Relaxed surfaces of Sr3GdRhO6 (R-3c)

Miller indices refer to the conventional cell with roughly a = 9.8 Å, c = 11.4 Å. A slab's termination, or an adsorbate's site, needn't be the most stable one. Unless it was free, the lattice is the bulk crystal's, which may come from another functional.

A (11-20) slab (6 Gd, 36 O, 6 Rh and 18 Sr atoms, net moment 42 μB), relaxed in r2SCAN:
66
Lattice="6.8146 0 0 -0.4455 9.4681 0 0 0 28.8126" pbc="T T F"
Sr 0.995 0.603 7.921
Sr 2.19 4.132 7.921
O 0.304 5.933 7.906
O 2.436 8.269 7.906
Sr 4.777 7.101 8.354
O 2.952 1.843 8.559
O 0.232 2.891 8.559
O 5.51 0.108 8.863
O 4.489 4.626 8.863
Gd 5 2.367 9.361
Rh 6.521 4.746 9.49
Gd 1.37 7.101 9.491
Rh 3.033 9.456 9.49
O 1.682 4.903 10.184
O 1.057 9.299 10.184
O 6.143 6.527 10.489
O 3.41 7.675 10.489
Sr 1.592 2.367 10.85
O 4.022 1.173 11.124
O 5.977 3.561 11.124
Sr 3.961 5.321 11.328
Sr 5.592 8.881 11.328
Sr 0.546 5.353 12.592
Sr 2.193 8.849 12.592
O 0.559 1.157 12.767
O 2.626 3.577 12.767
Sr 5 2.367 13.087
O 2.777 6.519 13.397
O -0.038 7.683 13.397
O 5.157 4.919 13.743
O 4.396 9.283 13.743
Rh 0 0 14.406
Gd 1.592 2.367 14.433
Rh 3.185 4.734 14.406
Gd 4.777 7.101 14.379
O 1.973 0.185 15.069
O 1.212 4.549 15.069
O 6.407 1.785 15.416
O 3.592 2.949 15.416
Sr 1.37 7.101 15.726
O 3.743 5.891 16.046
O 5.81 8.311 16.046
Sr 4.176 0.619 16.221
Sr 5.823 4.115 16.221
Sr 0.777 0.587 17.485
Sr 2.408 4.147 17.485
O 0.392 5.907 17.688
O 2.347 8.295 17.688
Sr 4.777 7.101 17.962
O 2.959 1.793 18.324
O 0.226 2.941 18.324
O 5.312 0.169 18.629
O 4.687 4.565 18.629
Rh 3.336 0.012 19.322
Gd 5 2.367 19.321
Rh -0.152 4.722 19.322
Gd 1.37 7.101 19.452
O 1.88 4.842 19.949
O 0.859 9.36 19.949
O 6.137 6.577 20.253
O 3.417 7.625 20.253
Sr 1.592 2.367 20.458
O 3.934 1.199 20.906
O 6.066 3.535 20.906
Sr 4.179 5.337 20.891
Sr 5.374 8.866 20.891

A (12-32) slab (8 Gd, 48 O, 8 Rh and 24 Sr atoms, net moment 56 μB), relaxed in r2SCAN:
88
Lattice="9.4785 0 0 -0.3203 11.9269 0 0 0 26.6473" pbc="T T F"
Gd 6.619 7.064 7.686
O 7.474 9.081 7.945
O 8.606 6.262 7.96
O 4.795 6.031 8.168
Sr 9.175 10.759 8.238
Sr 1.515 5.888 8.397
O 1.073 8.616 8.372
O 0.534 3.658 8.825
Sr 5.013 3.774 8.864
O 7.176 2.796 8.951
Rh 8.877 1.862 9.196
Rh 8.775 7.927 9.18
O 1.311 0.688 9.41
O 7.88 0.121 9.642
Sr 3.269 11.742 9.757
O 6.962 7.235 9.928
O 3.906 9.279 9.982
Sr 6.396 9.866 10.007
Sr 8.208 4.841 10.069
Gd 1.806 2.756 10.352
O 2.978 4.785 10.375
O 4.031 2.077 10.483
O 0.501 6.823 10.487
Gd 1.69 8.795 10.503
O 8.952 9.517 10.507
Sr 4.666 6.761 10.684
O 5.883 4.428 11.032
O 9.135 2.256 11.111
Sr 6.547 1.666 11.18
O 5.011 11.474 11.593
O 2.148 10.758 11.703
Sr -0.211 11.675 11.65
Rh 4.083 3.743 11.821
Rh 3.948 9.744 12.008
Sr 8.107 7.783 12.332
O 5.765 8.76 12.292
O 2.831 8.018 12.376
Sr 1.649 5.766 12.507
O 2.277 3.086 12.622
O 8.584 5.109 12.614
Sr 3.497 0.777 13.115
O 4.178 5.381 13.083
Gd 6.388 4.69 13.217
O 5.195 2.724 13.286
O 7.741 0.753 13.362
Gd 6.228 10.714 13.43
Sr -0.039 2.7 13.532
O 8.438 10.023 13.564
O 1.181 0.391 14.025
O 4.032 10.295 14.033
Sr 1.489 9.639 14.14
O 0.307 7.386 14.271
Sr 4.509 7.622 14.315
O 6.851 6.644 14.356
Rh 8.669 5.66 14.639
Rh 8.533 11.662 14.826
O 0.989 4.647 14.945
Sr 3.348 3.729 14.997
O 7.605 3.931 15.054
O 3.802 1.222 15.536
Sr 6.389 1.812 15.467
O 6.733 10.977 15.616
Sr 7.95 8.643 15.964
O 3.664 5.887 16.14
Gd 1.448 6.609 16.144
O 8.905 1.4 16.165
O 2.637 8.581 16.16
Gd 1.652 0.721 16.295
O 0.16 10.619 16.273
Sr 6.22 5.538 16.641
Sr 4.408 10.564 16.579
O 8.71 6.125 16.665
O 5.654 8.169 16.719
Sr 9.348 3.663 16.89
O 5.056 3.356 17.005
O 2.147 2.789 17.238
Rh 4.06 1.616 17.451
Rh 3.841 7.477 17.467
O 5.761 0.682 17.696
Sr 7.603 11.63 17.783
O 2.603 11.746 17.822
Sr 1.623 9.516 18.25
O 2.065 6.789 18.275
Sr 3.441 4.645 18.409
O 7.821 9.373 18.479
O 5.142 6.323 18.703
O 4.01 9.142 18.687
Gd 5.998 8.34 18.961

A (11-23) slab (8 Gd, 48 O, 8 Rh and 24 Sr atoms, net moment 53.9 μB), relaxed in r2SCAN with the first 34 atoms held:
88
Lattice="6.8146 0 0 0.2228 15.4343 0 0 0 27.3112" pbc="T T F"
Gd 1.37 2.483 11.455
O 3.366 1.356 11.698
Sr 4.777 3.699 11.847
Sr 0.563 9.402 11.847
Sr 3.97 10.619 12.239
O 1.751 11.847 12.186
Rh 6.592 12.53 12.206
O 4.618 13.214 12.226
Sr 2.399 14.442 12.173
Sr 5.584 0.224 12.565
Sr 1.37 5.927 12.565
O 2.78 8.27 12.714
Gd 4.777 7.144 12.957
O 2.422 3.686 13.116
O 0.988 1.19 13.325
O 5.83 5.197 13.603
O 6.188 11.031 13.603
Rh 2.962 1.757 13.708
O 6.773 7.916 13.812
O 0.317 13.751 13.813
O 4.936 2.323 14.09
O 3.724 15.262 14.3
Gd 1.37 11.804 14.459
O 3.366 10.677 14.702
Sr 0.34 3.29 14.851
Sr 4.777 13.02 14.851
Sr 3.747 4.506 15.243
O 1.528 5.734 15.19
Rh 6.369 6.418 15.21
O 4.395 7.101 15.23
Sr 2.176 8.329 15.177
Sr 5.584 9.545 15.569
Sr 1.37 15.249 15.569
O 2.558 2.158 15.718
Rh 3.774 13.936 7.756
O 0.356 4.947 8.065
O 0.395 10.072 8.157
O 5.391 15.032 8.234
Gd 1.688 8.475 8.446
O 3.733 12.054 8.414
O 3.749 7.538 8.673
Sr 0.556 0.237 8.943
Sr 4.951 9.928 8.889
Sr 2.533 5.034 9.093
O 1.814 2.551 9.203
Rh 6.679 3.426 9.193
O 4.73 3.964 9.244
Sr 4.023 1.544 9.276
Sr 5.738 6.255 9.546
Sr 1.506 11.841 9.515
O 2.959 14.474 9.502
Gd 5.025 13.327 9.995
O 2.63 9.739 10.057
O 1.203 7.319 10.244
O 6.205 1.722 10.553
O 5.987 11.359 10.607
Rh 3.211 7.863 10.691
O 0.225 14.026 10.77
O 0.276 4.397 10.876
O 5.14 8.475 11.084
O 3.723 5.941 11.271
Gd 4.531 1.052 15.952
O 2.407 13.06 16.084
O 0.981 10.542 16.285
O 5.986 4.946 16.538
O 5.849 14.526 16.53
O 6.905 7.62 16.707
Rh 2.93 11.139 16.704
O 6.53 1.709 16.823
O 4.91 11.666 17.196
O 3.518 9.281 17.267
O 3.228 4.337 17.594
Gd 1.357 5.514 17.744
Sr 4.603 7.003 17.906
Sr 0.359 12.649 17.854
O 1.379 15.013 18.135
Rh 6.058 0.082 18.189
O 4.14 0.907 18.186
Sr 1.922 2.172 18.178
Sr 3.565 13.891 18.321
Sr 5.319 3.369 18.365
Sr 1.136 8.979 18.457
O 2.386 11.515 18.692
O 2.386 7.084 18.758
O 0.597 3.932 19.023
Gd 4.378 10.37 18.967
O 5.711 8.848 19.239
O 5.784 14.074 19.325

A (10-11) slab (4 Gd, 24 O, 4 Rh and 12 Sr atoms, net moment 28 μB), relaxed in r2SCAN with the first 16 atoms held:
44
Lattice="6.8146 0 0 -0.2228 6.811 0 0 0 28.4049" pbc="T T F"
O 3.501 2.674 11.661
Sr 1.147 3.787 12.27
O 4.173 6.69 12.491
O 0.094 1.532 12.765
Rh 6.146 6.351 13.084
O 5.607 4.358 13.404
O 1.306 6.011 13.677
Sr 4.554 2.104 13.898
O 2.199 3.217 14.507
Gd 1.147 1.185 14.786
Sr 3.525 5.479 14.786
O 5.965 0.066 15.065
Sr 0.117 4.56 15.674
O 3.143 0.868 15.894
O 4.713 3.434 16.168
Rh 2.739 2.83 16.488
O 2.203 3.695 7.785
Gd 1.358 1.582 7.949
Sr 3.814 5.634 8.114
O 6.504 0.179 8.242
O 3.181 1.016 9.035
Sr 0.33 4.828 9.018
O 4.9 3.799 9.345
Rh 2.938 3.101 9.657
O 0.971 2.464 9.95
O 2.564 5.022 10.276
Sr 5.566 1.343 10.384
O 6.547 5.814 11.123
Sr 2.151 0.428 11.413
Gd 4.552 4.711 11.448
O 0.757 2.246 16.757
O 2.297 4.783 17.022
Sr 5.377 1.118 17.248
O 6.277 5.639 17.806
Gd 4.269 4.535 18.23
Sr 2.011 0.176 18.298
O 3.256 2.464 18.516
Sr 0.911 3.428 19.06
O 4.106 6.576 19.157
O -0.032 1.16 19.521
Rh 6.126 5.993 19.743
O 5.521 3.976 19.986
O 1.104 5.555 20.213
Sr 4.683 1.789 20.447

A (01-12) slab (6 Gd, 36 O, 6 Rh and 18 Sr atoms, net moment 42 μB), relaxed in r2SCAN:
66
Lattice="6.8146 0 0 0 9.7936 0 0 0 29.6021" pbc="T T F"
Gd 1.923 9.611 7.743
Sr 1.221 3.83 7.891
O 3.627 8.576 8.282
O 0.475 6.05 8.351
O 2.469 1.621 8.644
O 6.164 3.261 8.989
Sr 5.777 7.782 9.433
Sr 2.476 6.661 9.634
O 1.204 9.102 9.666
O 4.676 5.62 9.995
Rh 3.222 9.777 10.039
Rh 6.622 4.954 10.065
O 1.8 4.225 10.202
O 5.136 0.588 10.317
Sr 4.099 3.132 10.358
Sr 0.513 1.761 10.61
O 3.683 8.205 11.232
O 0.362 6.596 11.279
O 2.76 0.988 11.755
O 6.201 3.893 11.83
Gd 1.402 4.858 12.401
Gd 4.767 0.022 12.468
Sr 4.813 6.133 12.473
Sr 1.346 8.511 12.478
O 6.786 0.978 13.004
O 3.384 3.875 13.019
O 2.45 6.541 13.619
O 5.801 8.142 13.668
Sr 2.171 1.839 14.157
Sr 5.573 3.103 14.153
O 4.395 0.686 14.633
O 0.986 4.249 14.578
Rh 6.369 0 14.801
Rh 2.962 4.897 14.801
O 4.938 5.545 15.024
O 1.528 9.107 14.969
Sr 0.35 6.69 15.449
Sr 3.753 7.954 15.445
O 0.123 1.651 15.934
O 3.474 3.253 15.983
O 2.539 5.919 16.583
O 5.953 8.816 16.598
Sr 4.577 1.282 17.124
Sr 1.111 3.66 17.129
Gd 1.157 9.771 17.134
Gd 4.521 4.936 17.201
O 6.537 5.9 17.772
O 3.164 8.806 17.847
O 5.561 3.197 18.324
O 2.241 1.589 18.37
Sr 5.41 8.033 18.992
Sr 1.825 6.661 19.244
O 0.787 9.206 19.285
O 4.124 5.569 19.4
Rh 6.116 4.84 19.537
Rh 2.701 0.017 19.563
O 1.247 4.174 19.607
O 4.719 0.692 19.936
Sr 3.448 3.133 19.968
Sr 0.147 2.012 20.169
O 6.574 6.532 20.613
O 3.454 8.173 20.958
O 2.297 1.218 21.32
O 5.449 3.744 21.251
Sr 4.702 5.963 21.711
Gd 4 0.183 21.859

A (10-14) slab (8 Gd, 48 O, 8 Rh and 24 Sr atoms, net moment 54 μB), relaxed in r2SCAN with the first 38 atoms held:
88
Lattice="9.7936 0 0 0 11.9312 0 0 0 26.2156" pbc="T T F"
O 0.998 2.48 11.172
O 8.796 8.446 11.172
Sr 3.087 4.135 11.403
O 5.553 5.17 11.426
Sr 6.706 10.1 11.403
O 4.24 11.136 11.426
O 8.139 3.558 11.535
O 1.655 9.524 11.535
O 6.551 0.843 11.977
O 3.242 6.808 11.977
Sr 1.81 0.267 12.109
O 0.657 5.197 12.086
Sr 7.984 6.232 12.109
O 9.137 11.162 12.086
O 3.899 1.921 12.339
O 5.895 7.886 12.339
Rh 4.897 0.254 13.108
Gd 0 3.237 13.108
Sr 6.175 3.237 13.108
Rh 4.897 6.22 13.108
Gd 0 9.203 13.108
Sr 3.619 9.203 13.108
O 3.899 4.554 13.876
O 5.895 10.519 13.876
Sr 7.984 0.242 14.107
O 0.657 1.278 14.129
Sr 1.81 6.208 14.107
O 9.137 7.243 14.129
O 6.551 5.632 14.239
O 3.242 11.597 14.239
O 8.139 2.916 14.681
O 1.655 8.882 14.681
O 5.553 1.304 14.79
Sr 3.087 2.34 14.813
O 4.24 7.27 14.79
Sr 6.706 8.306 14.813
O 0.998 3.994 15.043
O 8.796 9.96 15.043
Rh 5.108 7.968 7.771
Gd 9.491 11.007 7.902
Sr 3.425 5.162 8.012
O 5.754 6.217 8.281
O 0.424 9.132 8.579
O 3.425 0.377 8.69
Sr 1.825 2.148 8.889
O 9.236 3.112 8.876
O 3.27 7.456 8.877
Sr 8.011 7.861 8.871
O 6.692 1.71 9.037
O 4.098 3.321 9.31
Sr 6.848 4.085 9.265
O 5.671 8.941 9.337
O 8.071 10.614 9.34
O 1.617 4.792 9.403
Sr 3.083 10.155 9.471
O 0.744 11.813 9.521
O 8.746 5.821 9.724
Gd 4.887 1.267 10.041
Sr 1.247 7.084 10.323
Rh 9.775 4.169 10.371
Rh 9.738 10.098 10.422
Sr 8.43 1.218 10.479
Gd 4.878 7.055 10.49
Gd 4.905 11.335 15.705
Rh 0.027 2.338 15.797
Rh 9.786 8.28 15.834
Sr 1.306 11.217 15.801
Gd 4.911 5.294 15.919
Sr 8.605 5.409 15.922
O 1.023 6.602 16.487
O 4.149 3.388 16.645
O 8.871 0.652 16.714
O 1.658 1.663 16.912
Sr 6.511 2.523 16.858
O 8.041 7.761 16.859
Sr 2.815 8.221 16.912
O 6.675 4.946 17.241
O 5.659 9.406 17.183
Sr 2.049 4.581 17.355
O 0.627 9.478 17.378
Sr 8.137 10.159 17.403
O 3.279 10.758 17.474
O 9.406 3.345 17.63
O 4.008 6.329 17.724
O 6.195 0.081 17.897
Gd 0.172 1.476 18.328
Sr 6.245 6.969 18.298
Rh 4.905 10.748 18.371
